Relaxed structures from a DFT study of an O vacancy in amorphous In-Ga-Zn oxide (In:Ga:Zn = 10:1:1)

They can include metastable forms and reference structures, such as a clean host or a free molecule. Learned potentials proposed many of the starting structures, and made any amorphous part.

A periodic cell (Ga6In60O104Zn6, charge +2), relaxed in HSE06:
176
Lattice="13.3636 0 0 0 13.3636 0 0 0 13.3636" pbc="T T T"
O 0.076 1.842 0.072
In 6.355 9.992 0.142
In 4.217 3.275 0.175
In 10.631 3.792 0.217
O 3.448 8.106 0.212
O 0.893 6.129 0.566
In 8.108 6.509 0.719
O 2.171 13.117 0.822
O 4.282 5.464 0.875
O 1.427 9.827 0.945
In 7.578 3.308 0.982
O 12.463 4.214 1.08
Zn 8.336 12.598 1.098
O 2.399 3.02 1.275
O 6.754 8.19 1.307
O 4.579 10.649 1.256
O 10.077 9.863 1.462
In 2.72 6.733 1.565
In 12.904 9.309 1.589
O 7.842 1.141 1.708
O 4.592 0.141 1.816
O 5.614 2.876 1.773
O 7.415 11.015 1.757
O 10.247 12.945 1.848
O 7.167 5.114 2.016
In 13.128 2.377 2.077
O 9.631 3.283 2.115
In 2.726 1.157 2.345
O 12.205 7.589 2.397
In 2.875 9.993 2.393
Zn 5.21 4.671 2.598
In 13.097 5.784 2.579
In 8.326 9.207 2.614
O 8.869 7.129 2.787
O 12.614 10.928 2.825
In 6.082 1.042 2.855
In 9.688 1.283 2.853
Zn 5.55 7.887 2.853
O 3.675 8.119 3.008
In 5.617 11.207 2.997
In 10.604 11.215 2.997
O 1.672 6.318 3.303
O 0.892 1.293 3.4
O 11.599 2.118 3.527
O 0.315 3.975 3.502
Zn 10.678 7.514 3.579
O 3.643 11.348 3.806
O 5.599 6.176 3.877
O 1.495 9.356 3.893
O 6.513 9.366 3.876
O 3.99 3.739 4.009
In 10.48 3.896 4.039
In 7.692 5.91 3.994
O 6.581 12.619 4.037
O 9.948 9.285 4.084
O 3.53 0.99 4.318
O 11.324 5.773 4.322
In 2.183 4.576 4.354
In 0.27 10.793 4.576
O 8.552 4.221 4.749
O 6.112 1.719 4.778
O 9.126 1.215 4.864
In 2.603 7.914 4.94
Ga 3.09 12.686 4.927
In 13.303 2.431 5.01
O 10.373 11.739 4.985
Ga 4.473 2.462 5.275
O 1.314 12.345 5.428
O 3.084 5.98 5.722
In 7.607 2.688 5.784
O 11.483 3.525 5.934
In 5.193 5.755 5.916
In 6.37 8.943 5.928
Ga 9.625 13.114 5.895
O 7.062 6.892 5.991
In 6.255 12.7 6.047
O 1.273 3.782 6.112
In 10.356 9.776 6.092
O 12.529 10.114 6.129
O 4.205 8.768 6.244
O 5.765 3.754 6.305
O 0.967 7.506 6.297
O 4.091 12.451 6.459
In 11.367 5.629 6.606
O 11.227 7.749 6.643
O 8.187 12.479 6.839
O 13.297 1.396 6.862
Ga 12.926 8.472 6.898
O 8.371 9.101 6.867
O 3.627 2.237 6.952
O 6.089 10.723 7.029
In 11.199 2.05 7.348
In 1.6 5.727 7.344
O 10.738 0.09 7.352
O 8.774 2.318 7.444
In 0.702 12.598 7.373
O 6.174 0.818 7.542
In 3.945 10.518 7.535
O 9.491 5.48 7.569
In 1.604 2.481 7.814
O 4.893 5.71 7.936
In 8.305 7.163 7.899
O 12.935 5.317 8.032
O 1.87 10.802 8.138
In 8.073 10.788 8.145
In 4.207 0.46 8.179
O 10.341 10.386 8.175
In 4.677 3.674 8.263
O 2.065 0.405 8.508
O 2.514 4.249 8.735
O 13.01 8.724 8.712
In 7.917 0.784 8.765
In 8.893 3.869 8.845
O 2.376 6.962 8.903
O 11.055 3.095 9.108
In 4.565 7.352 9.059
O 6.624 7.667 9.06
O 12.987 12.485 9.112
In 10.937 12.193 9.168
O 4.12 12.02 9.281
In 1.587 8.89 9.408
O 3.843 9.286 9.367
O 8.911 12.4 9.479
O 6.314 3.509 9.569
In 11.127 8.817 9.566
O 4.106 2.003 9.66
O 0.596 2.542 9.804
O 9.256 7.926 9.767
In 12.615 4.339 9.865
O 6.988 10.485 9.904
In 2.101 11.995 10.05
Zn 13.129 0.809 10.144
O 8.716 2.234 10.193
O 8.402 5.348 10.156
O 6.683 0.243 10.39
In 2.437 5.533 10.533
O 11.278 0.595 10.712
In 4.998 10.708 10.663
O 11.729 7.035 10.769
In 7.422 8.492 10.807
Ga 10.384 2.285 10.921
O 4.489 6.061 10.873
O 1.05 10.377 10.922
In 5.791 1.907 11.026
In 2.505 1.994 10.951
In 6.563 4.967 11.023
O 11.013 10.389 11.01
O 1.377 0.256 11.316
In 9.923 6.128 11.267
In 7.786 11.994 11.258
O 11.047 4.158 11.429
O 0.493 5.137 11.364
O 1.681 7.782 11.351
O 5.499 8.955 11.812
Zn 12.753 10.685 11.834
O 3.312 11.281 11.883
O 2.729 3.826 11.96
O 6.914 6.641 12.23
In 13.259 7.111 12.18
O 8.169 9.793 12.283
O 4.135 1.346 12.369
O 5.956 11.786 12.401
O 6.14 3.442 12.467
In 2.339 9.496 12.477
In 4.937 7.054 12.714
O 9.104 12.449 12.724
O 10.284 1.926 12.809
In 10.156 9.375 12.802
O 9.684 7.322 12.945
O 12.693 12.331 12.949
In 10.91 13.339 12.85
O 12.38 8.971 12.963
Ga 0.77 0.124 13.116
In 0.991 4.031 13.233
O 8.801 4.644 13.18
In 4.152 12.658 13.327

A periodic cell (Ga6In60O104Zn6, charge +2), relaxed in r2SCAN:
176
Lattice="13.3636 0 0 0 13.3636 0 0 0 13.3636" pbc="T T T"
O 8.93 4.311 0.022
In 4.194 3.296 0.086
In 6.319 9.943 0.096
O 3.394 8.113 0.217
In 10.889 0.047 0.362
O 0.855 6.314 0.419
In 8.154 6.316 0.627
O 12.643 4.019 0.715
O 4.296 5.449 0.841
In 7.418 3.184 0.929
O 2.397 13.042 0.868
O 2.319 3.08 1.037
O 1.314 9.884 0.952
O 6.496 8.042 1.124
Zn 7.842 12.833 1.143
O 4.505 10.56 1.168
O 0.146 1.018 1.286
O 10.622 2.045 1.42
O 10.348 9.829 1.377
O 5.747 13.005 1.413
In 2.702 6.679 1.548
In 12.677 9.417 1.53
O 5.401 2.793 1.742
O 7.497 10.862 1.663
O 7.793 1.415 2.002
O 7.178 4.979 1.979
In 12.984 5.81 2.124
In 2.106 1.353 2.225
O 9.908 12.82 2.156
In 12.509 2.557 2.296
In 2.846 9.909 2.351
O 8.789 7.118 2.499
O 12.159 7.625 2.479
In 8.29 9.12 2.485
Zn 5.242 4.642 2.57
Zn 5.503 7.772 2.792
In 5.782 1.032 2.916
O 12.533 11.007 2.893
In 5.668 11.198 2.859
O 1.52 5.844 3.035
O 3.592 7.973 3.034
In 10.477 11.094 3.114
In 9.548 1.278 3.15
O 12.186 4.426 3.404
Zn 10.564 7.404 3.489
O 0.963 2.579 3.608
O 3.5 0.78 3.694
O 6.458 9.28 3.743
O 5.717 6.099 3.822
O 3.72 11.196 3.788
O 1.508 9.351 3.928
O 4.027 3.737 4.038
In 7.877 5.829 4.016
O 9.836 9.178 4.004
O 6.584 12.559 4.039
O 11.384 1.965 4.07
In 2.115 4.381 4.316
O 8.406 3.732 4.367
In 10.453 4.091 4.473
In 0.245 10.767 4.605
O 9.932 6.083 4.738
Ga 3.108 12.646 4.718
O 5.947 1.581 4.888
In 2.617 7.96 5.008
O 8.799 0.95 5.055
O 10.051 11.53 5.095
In 13.059 2.594 5.292
O 1.294 12.441 5.316
Ga 4.546 2.628 5.383
O 3.059 5.959 5.615
In 5.17 5.771 5.846
In 6.307 8.938 5.79
In 7.575 2.536 5.884
O 6.984 6.899 5.939
O 12.371 9.887 5.962
In 6.273 12.765 6.016
Ga 9.582 12.986 6.027
O 1.164 3.915 6.146
In 10.252 9.602 6.05
O 0.912 7.488 6.233
O 11.447 3.644 6.251
O 5.808 3.765 6.338
O 4.185 8.76 6.274
O 4.053 12.585 6.33
O 8.308 9.027 6.747
O 3.551 2.276 6.904
Ga 12.885 8.393 6.93
O 6.062 10.748 6.914
O 13.341 1.461 7.037
O 10.959 13.36 7.147
O 11.137 7.694 7.154
O 8.173 12.521 7.199
In 1.599 5.775 7.297
In 11.162 5.506 7.354
In 0.775 12.734 7.356
O 6.161 0.935 7.493
O 9.081 5.329 7.516
In 3.928 10.616 7.454
O 8.818 2.221 7.576
In 11.121 2.015 7.694
In 8.137 7.106 7.825
In 1.597 2.589 7.903
O 5.004 5.763 7.917
O 1.881 10.912 8.019
In 4.194 0.521 8.135
O 10.193 10.448 8.116
In 7.962 10.601 8.065
O 13.076 5.44 8.236
In 4.705 3.734 8.294
O 2.09 0.501 8.645
O 2.597 4.318 8.684
O 13.076 8.972 8.652
In 7.845 0.676 8.771
O 2.444 7.055 8.792
O 10.927 3.791 8.86
In 8.75 3.795 9.03
In 4.58 7.459 8.979
O 6.59 7.935 8.952
In 11.075 12.167 8.975
O 4.125 12.075 9.199
O 13.15 12.43 9.191
O 3.85 9.401 9.303
In 11.095 8.839 9.374
In 1.635 8.989 9.363
O 6.406 3.507 9.527
O 11.363 1.052 9.578
O 4.165 2.055 9.655
O 9.203 7.919 9.686
O 0.654 2.604 9.918
O 7.128 10.597 9.908
In 12.636 4.312 9.981
O 9.331 12.832 10.002
In 2.062 12.056 10.066
Zn 13.143 0.844 10.231
O 8.362 5.368 10.259
O 6.627 0.083 10.352
O 8.579 2.127 10.37
In 2.526 5.64 10.451
O 11.757 7.205 10.572
In 5.053 10.784 10.581
Ga 9.989 1.095 10.838
O 4.561 6.153 10.846
In 7.465 8.506 10.796
O 1.032 10.437 10.944
O 10.979 10.393 10.886
In 2.549 1.937 10.987
In 5.885 1.85 10.994
In 6.471 5.006 10.998
In 9.996 6.236 11.13
O 0.626 5.282 11.278
O 1.772 7.868 11.252
In 7.933 11.964 11.405
O 1.245 0.312 11.528
O 11.259 4.606 11.533
O 5.533 8.956 11.703
Zn 12.674 10.744 11.736
O 2.832 3.871 11.831
O 3.333 11.33 11.814
In 13.278 7.224 11.978
O 11.133 1.496 12.201
O 6.962 6.625 12.212
O 4.191 1.3 12.341
O 8.242 9.878 12.271
O 6.006 11.705 12.315
O 6.143 3.422 12.431
In 2.318 9.56 12.495
In 10.223 9.322 12.71
In 5.02 7.134 12.814
O 9.659 7.301 12.869
O 12.395 8.971 12.859
O 8.945 13.038 12.885
In 10.762 3.401 13.104
In 1.112 4.25 13.107
O 12.566 12.222 13.055
In 4.279 12.618 13.311
Ga 0.76 13.189 13.355

A periodic cell (Ga6In60O104Zn6, charge +2), relaxed in HSE06:
176
Lattice="13.3636 0 0 0 13.3636 0 0 0 13.3636" pbc="T T T"
In 4.198 3.284 0.091
O 8.945 4.286 0.069
In 6.318 9.943 0.096
O 3.381 8.094 0.201
In 10.851 0.038 0.334
O 0.855 6.299 0.419
In 8.156 6.303 0.615
O 12.651 4.006 0.699
O 2.396 13.062 0.832
In 7.41 3.18 0.94
O 4.287 5.441 0.852
O 2.331 3.071 1.029
O 1.323 9.864 0.975
O 6.457 8.046 1.116
Zn 7.812 12.823 1.144
O 4.505 10.554 1.172
O 0.175 1.041 1.289
O 10.647 2.022 1.405
O 10.33 9.809 1.4
O 5.728 13.005 1.421
In 2.704 6.674 1.543
In 12.69 9.387 1.546
O 5.404 2.788 1.747
O 7.474 10.853 1.679
O 7.795 1.412 2.001
O 7.172 4.98 1.966
In 12.994 5.803 2.118
In 2.105 1.358 2.219
O 9.941 12.814 2.163
In 12.512 2.559 2.29
In 2.855 9.889 2.359
O 8.757 7.142 2.468
O 12.165 7.607 2.483
In 8.276 9.133 2.505
Zn 5.231 4.644 2.574
Zn 5.505 7.769 2.806
In 5.775 1.03 2.92
O 12.531 10.96 2.909
In 5.654 11.198 2.858
O 1.527 5.817 3.012
O 3.586 7.958 3.034
In 9.568 1.275 3.121
In 10.487 11.087 3.115
O 12.162 4.432 3.364
Zn 10.542 7.42 3.46
O 0.956 2.594 3.607
O 3.475 0.758 3.678
O 5.75 6.089 3.846
O 6.454 9.287 3.756
O 3.711 11.193 3.771
O 1.524 9.346 3.944
In 7.879 5.811 3.963
O 9.821 9.187 4.015
O 11.379 1.995 4.065
O 4.018 3.741 4.054
O 6.523 12.563 4.059
O 8.422 3.735 4.348
In 2.119 4.396 4.324
In 10.46 4.104 4.463
In 0.248 10.739 4.61
O 9.891 6.075 4.676
Ga 3.106 12.631 4.713
O 5.94 1.605 4.88
O 8.787 0.951 5.006
In 2.631 7.975 5.026
O 10.064 11.53 5.097
In 13.066 2.608 5.284
O 1.296 12.399 5.327
Ga 4.557 2.654 5.402
O 3.072 5.98 5.617
In 7.581 2.544 5.836
In 6.304 8.961 5.798
In 5.183 5.787 5.869
O 6.951 6.947 5.987
O 12.375 9.885 5.972
In 6.247 12.752 6.032
Ga 9.556 12.998 5.986
O 1.172 3.935 6.141
In 10.261 9.606 6.057
O 11.461 3.679 6.236
O 4.181 8.816 6.247
O 5.817 3.778 6.349
O 0.942 7.513 6.273
O 4.035 12.569 6.337
O 8.318 9.057 6.768
O 3.56 2.279 6.914
Ga 12.888 8.395 6.947
O 6.07 10.752 6.933
O 0.002 1.471 7.011
O 10.923 0.066 7.092
O 11.154 7.683 7.121
O 8.176 12.539 7.193
In 1.617 5.789 7.311
In 0.813 12.722 7.348
In 11.184 5.521 7.377
O 6.138 0.898 7.502
O 8.79 2.263 7.536
O 9.109 5.386 7.55
In 3.932 10.606 7.477
In 11.11 2.058 7.66
In 8.139 7.145 7.828
In 1.603 2.596 7.885
O 4.954 5.763 7.924
In 4.181 0.51 8.139
O 10.21 10.466 8.13
In 7.979 10.634 8.069
O 1.9 10.909 8.061
O 13.094 5.432 8.243
In 4.703 3.735 8.301
O 2.085 0.485 8.643
O 2.6 4.311 8.678
O 13.07 8.96 8.672
In 7.839 0.707 8.755
O 10.937 3.807 8.842
O 2.443 7.045 8.836
In 11.06 12.237 8.871
In 8.761 3.824 9.004
In 4.585 7.435 9.04
O 6.596 7.874 9.013
O 13.114 12.424 9.118
O 4.141 12.07 9.217
O 3.863 9.383 9.306
In 11.1 8.861 9.42
In 1.628 8.986 9.387
O 11.389 1.082 9.526
O 6.375 3.515 9.551
O 4.15 2.041 9.651
O 9.216 7.92 9.689
O 0.669 2.611 9.893
O 7.142 10.599 9.905
In 12.649 4.31 9.981
O 9.355 12.843 9.986
Zn 13.187 0.83 10.14
In 2.093 12.039 10.076
O 8.61 2.139 10.288
O 8.379 5.326 10.307
O 6.67 0.12 10.366
In 2.53 5.6 10.448
O 11.764 7.199 10.584
In 5.059 10.759 10.59
Ga 10.016 1.121 10.769
In 7.484 8.51 10.807
O 4.548 6.133 10.873
In 5.853 1.848 10.992
In 2.55 1.933 10.989
In 6.479 4.993 11.02
O 10.954 10.324 10.97
O 1.021 10.468 10.954
In 10.012 6.227 11.123
O 0.64 5.279 11.283
O 1.744 7.908 11.267
In 7.936 11.969 11.393
O 1.254 0.312 11.501
O 11.262 4.586 11.519
O 5.551 8.947 11.705
O 2.823 3.849 11.838
Zn 12.658 10.739 11.766
O 3.342 11.301 11.819
In 13.284 7.221 11.982
O 11.069 1.495 12.191
O 6.949 6.601 12.232
O 4.19 1.297 12.336
O 8.232 9.865 12.283
O 6.003 11.7 12.307
O 6.144 3.401 12.438
In 2.3 9.563 12.511
In 10.211 9.297 12.745
In 5.025 7.14 12.831
O 9.648 7.281 12.854
O 12.402 8.944 12.897
O 8.923 12.979 12.908
O 12.556 12.261 13.049
In 10.768 3.395 13.1
In 1.121 4.248 13.118
In 4.275 12.605 13.312
Ga 0.754 13.218 13.339

A periodic cell (Ga6In60O104Zn6, charge +2), relaxed in r2SCAN:
176
Lattice="13.3636 0 0 0 13.3636 0 0 0 13.3636" pbc="T T T"
In 4.162 12.633 0.025
O 3.588 8.162 0.191
In 6.265 9.889 0.178
In 4.218 3.255 0.258
In 10.498 4.084 0.295
In 8.311 6.71 0.425
O 1.037 6.139 0.486
O 10.933 1.746 0.827
O 4.44 5.455 0.943
O 2.179 13.011 0.885
O 12.51 4.227 1.006
O 1.528 9.792 0.96
In 7.592 3.043 1.065
Zn 8.304 12.466 1.197
O 6.684 8.089 1.278
O 4.612 10.742 1.29
O 2.5 3.161 1.417
O 10.167 9.613 1.412
In 2.865 6.78 1.537
O 7.835 1.024 1.739
In 13.062 9.257 1.745
O 7.426 10.85 1.726
O 4.551 0.389 1.761
In 12.756 2.26 1.877
O 5.758 2.986 1.984
O 10.134 12.726 1.99
O 9.456 3.499 2.159
In 2.589 1.205 2.318
In 13.272 5.751 2.332
In 2.932 10.04 2.414
O 12.267 7.497 2.495
In 8.329 9.046 2.513
O 8.77 6.919 2.569
In 9.78 1.296 2.74
Zn 5.148 4.631 2.74
In 6.077 0.972 2.942
Zn 5.653 7.711 2.905
O 12.598 10.901 2.881
O 3.798 8.154 3.043
In 10.559 10.989 3.019
In 5.696 11.058 3.088
O 0.69 1.357 3.22
O 1.767 6.357 3.219
Zn 10.623 7.389 3.417
O 0.204 4.113 3.562
O 11.495 2.224 3.66
O 6.005 5.992 3.77
O 1.458 9.345 3.797
O 3.702 11.373 3.847
O 6.555 9.267 3.892
O 6.672 12.535 4.024
O 4.029 3.809 4.149
O 9.863 9.091 4.065
In 10.291 3.869 4.22
O 3.343 1.062 4.334
In 2.151 4.598 4.295
In 8.122 6.037 4.497
O 8.234 3.975 4.569
In 0.258 10.761 4.637
O 10.342 5.921 4.675
O 9.093 1.138 4.82
O 5.981 1.511 4.913
In 13.3 2.485 4.932
In 2.621 7.958 4.913
Ga 3.075 12.716 4.937
O 10.263 11.567 4.996
Ga 4.402 2.427 5.338
O 1.313 12.32 5.447
O 3.159 6.027 5.637
In 5.24 5.639 5.812
Ga 9.621 13.033 5.845
In 7.541 2.541 5.859
O 6.948 7 6
In 6.306 9.033 5.974
O 11.415 3.628 6.053
O 1.359 3.737 6.052
In 10.298 9.676 6.089
O 12.455 9.951 6.077
In 6.273 12.761 6.053
O 0.958 7.491 6.196
O 4.148 8.904 6.214
O 5.771 3.674 6.371
O 4.121 12.518 6.448
O 13.344 1.409 6.781
O 8.331 9.159 6.843
Ga 12.917 8.362 6.918
O 8.187 12.539 6.902
O 3.634 2.237 7.012
In 11.144 5.589 7.028
O 11.146 7.727 6.984
O 6.091 10.796 7.13
O 8.954 5.436 7.181
O 10.825 13.337 7.242
In 11.193 1.968 7.265
In 1.684 5.738 7.265
In 0.661 12.701 7.387
O 8.889 2.35 7.468
O 6.227 0.93 7.56
In 3.923 10.587 7.559
In 1.641 2.502 7.806
O 13.116 5.284 7.941
O 5.01 5.748 7.869
In 8.188 7.218 7.885
In 4.238 0.499 8.19
O 10.305 10.437 8.162
In 8.084 10.816 8.202
O 1.853 10.865 8.154
In 4.737 3.745 8.36
O 2.096 0.399 8.507
O 2.585 4.304 8.699
O 13.062 8.719 8.713
In 7.963 0.867 8.765
In 8.762 4.027 8.787
O 2.397 7.024 8.816
In 4.562 7.346 9.047
O 6.559 7.938 8.968
O 10.771 4.982 9.133
O 11.63 2.349 9.229
In 10.968 12.17 9.197
O 12.962 12.591 9.17
O 4.205 12.051 9.298
In 1.629 8.93 9.394
In 11.123 8.884 9.439
O 3.869 9.334 9.394
O 8.985 12.534 9.521
O 9.283 7.918 9.624
O 4.075 2.041 9.673
O 6.388 3.472 9.692
In 12.677 4.2 9.7
O 0.782 2.556 9.845
O 7.235 10.482 10.119
In 2.152 12.026 10.052
Zn 13.036 0.928 10.188
O 8.798 2.346 10.195
O 8.328 5.511 10.169
O 6.677 0.256 10.344
In 2.377 5.571 10.497
In 5.111 10.69 10.648
Ga 10.517 2.231 10.749
O 4.373 6.113 10.817
In 7.508 8.329 10.791
In 10.205 5.966 10.946
O 1.091 10.399 10.939
In 5.664 1.825 11.034
In 2.475 1.986 11.016
O 11.083 10.435 10.992
O 11.579 7.532 11.085
O 11.279 0.6 11.176
O 1.362 0.198 11.302
O 0.384 5.164 11.292
O 1.724 7.771 11.324
In 7.842 12.189 11.288
In 7 4.599 11.406
O 11.007 3.806 11.617
O 5.636 8.92 11.783
Zn 12.807 10.769 11.845
O 3.417 11.26 11.89
O 2.756 3.863 11.992
O 6.887 6.508 12.226
In 13.309 7.119 12.19
O 4.043 1.272 12.388
In 2.373 9.495 12.457
O 6.077 11.733 12.452
O 6.087 3.144 12.616
In 4.941 6.975 12.617
O 8.523 8.672 12.608
In 10.527 9.067 12.714
O 9.097 12.487 12.822
Ga 0.838 0.072 13.105
O 10.275 6.263 13.114
O 12.602 8.997 13.082
O 12.768 12.264 13.102
In 1.002 3.978 13.194
O 8.377 4.44 13.179
In 10.96 13.283 13.181
O 0.388 1.877 13.348

A periodic cell (Ga6In60O104Zn6, charge +2), relaxed in HSE06:
176
Lattice="13.3636 0 0 0 13.3636 0 0 0 13.3636" pbc="T T T"
In 4.106 12.614 0.034
O 3.794 8.101 0.073
In 6.111 9.847 0.186
In 4.176 3.356 0.308
In 10.529 3.849 0.268
O 1.016 6.157 0.474
In 8.319 6.802 0.531
O 11.019 1.709 0.868
O 2.127 12.951 0.903
In 7.566 2.911 0.993
O 12.539 4.188 1.011
O 4.325 5.451 1.043
O 1.657 9.335 1.029
Zn 8.288 12.447 1.172
O 6.679 8.136 1.282
O 4.529 10.755 1.291
O 2.48 3.098 1.417
O 10.049 9.651 1.384
In 2.831 6.926 1.485
O 7.334 10.861 1.691
O 4.541 0.366 1.764
O 7.805 0.945 1.783
In 13.12 9.156 1.784
In 12.821 2.248 1.894
O 5.806 2.998 2.026
O 10.126 12.739 1.958
O 9.392 3.468 2.133
In 2.595 1.174 2.318
In 13.293 5.728 2.321
O 12.239 7.446 2.487
In 2.893 10.07 2.482
O 8.722 7.031 2.635
In 8.273 9.139 2.566
In 9.783 1.315 2.707
Zn 5.153 4.644 2.764
O 12.64 10.843 2.826
Zn 5.638 7.723 2.921
In 10.607 11.012 2.948
In 6.047 0.993 2.965
O 3.786 8.204 3.051
In 5.647 11.106 3.061
O 0.708 1.344 3.245
O 1.773 6.39 3.183
Zn 10.599 7.44 3.437
O 11.506 2.282 3.644
O 0.26 4.128 3.569
O 5.997 6.017 3.803
O 3.666 11.43 3.836
O 6.507 9.326 3.89
O 1.441 9.396 3.864
O 9.883 9.187 4.04
O 6.582 12.559 4.031
O 4.03 3.835 4.189
In 10.271 3.897 4.176
O 3.354 1.071 4.342
In 2.173 4.663 4.306
In 8.111 6.074 4.512
O 8.236 4.032 4.578
O 10.318 5.934 4.625
In 0.21 10.82 4.638
O 9.081 1.191 4.75
In 13.324 2.524 4.928
In 2.62 7.999 4.938
O 10.451 11.647 4.922
O 5.979 1.529 4.952
Ga 3.058 12.742 4.967
Ga 4.395 2.447 5.363
O 1.298 12.332 5.478
O 3.166 6.077 5.651
Ga 9.613 13.063 5.704
In 7.541 2.59 5.82
In 5.239 5.652 5.844
O 11.387 3.703 6.03
O 6.923 7.061 5.989
In 6.274 9.085 5.96
O 1.387 3.772 6.055
In 10.328 9.767 6.059
O 12.484 10.033 6.136
In 6.253 12.767 6.061
O 4.131 8.973 6.197
O 0.99 7.549 6.254
O 5.77 3.691 6.402
O 4.098 12.516 6.474
O 8.206 12.384 6.641
O 13.344 1.465 6.773
O 11.183 7.764 6.843
O 8.343 9.246 6.758
Ga 12.923 8.415 6.932
O 3.64 2.241 7.041
In 11.192 5.656 7
O 10.778 0.092 7.102
O 8.992 5.566 7.13
In 11.169 2.062 7.227
O 6.061 10.804 7.157
In 1.701 5.773 7.293
In 0.659 12.741 7.401
O 8.822 2.454 7.456
O 6.218 0.812 7.643
In 3.921 10.592 7.597
In 1.643 2.536 7.811
In 8.228 7.351 7.78
O 13.131 5.296 7.941
O 4.997 5.748 7.896
In 8.067 10.902 8.121
In 4.204 0.493 8.208
O 10.293 10.486 8.159
O 1.869 10.853 8.223
In 4.739 3.75 8.406
O 2.078 0.389 8.517
In 8.836 4.215 8.711
O 2.588 4.328 8.712
O 2.428 7.052 8.84
O 13.033 8.697 8.752
In 7.846 1.141 8.903
O 6.597 7.962 8.921
In 10.86 12.339 8.929
O 10.778 5.092 9.12
In 4.616 7.337 9.107
O 12.846 12.641 9.093
O 11.598 2.39 9.184
In 1.623 8.929 9.41
O 3.918 9.326 9.425
O 4.223 12.056 9.357
O 8.906 12.689 9.4
O 9.331 7.987 9.489
In 11.139 8.953 9.515
O 3.985 2.026 9.689
O 6.351 3.34 9.726
In 12.668 4.233 9.707
O 0.75 2.559 9.829
O 8.845 2.594 10.116
O 7.284 10.538 10.063
In 2.193 12.001 10.095
Zn 12.975 0.939 10.171
O 8.3 5.559 10.269
O 6.768 0.409 10.537
In 2.398 5.59 10.511
Ga 10.518 2.346 10.746
In 7.644 8.455 10.654
In 5.146 10.629 10.655
O 4.372 6.141 10.848
In 2.389 1.975 11.036
In 10.206 5.909 11.042
O 1.115 10.388 10.978
In 5.481 1.791 11.114
O 11.066 10.392 11.083
O 11.223 0.715 11.2
O 11.502 7.506 11.218
O 1.309 0.157 11.28
O 0.423 5.204 11.27
O 1.7 7.775 11.325
In 7.862 12.218 11.255
O 11.217 3.871 11.542
In 7.318 4.211 11.452
O 5.843 8.764 11.755
Zn 12.821 10.778 11.855
O 3.45 11.167 11.922
O 2.731 3.846 12.004
In 13.304 7.134 12.197
O 3.904 1.165 12.38
O 6.076 11.642 12.396
O 8.654 8.391 12.481
In 2.442 9.402 12.458
O 5.962 3.085 12.66
O 8.704 3.249 12.742
In 5.133 6.775 12.659
In 10.528 9.168 12.748
O 9.123 12.375 12.797
O 6.891 5.769 12.852
Ga 0.82 0.071 13.098
O 12.601 9.007 13.139
O 12.734 12.289 13.087
In 10.928 13.299 13.146
In 0.979 3.992 13.173
O 10.032 5.877 13.188
O 0.412 1.876 13.33
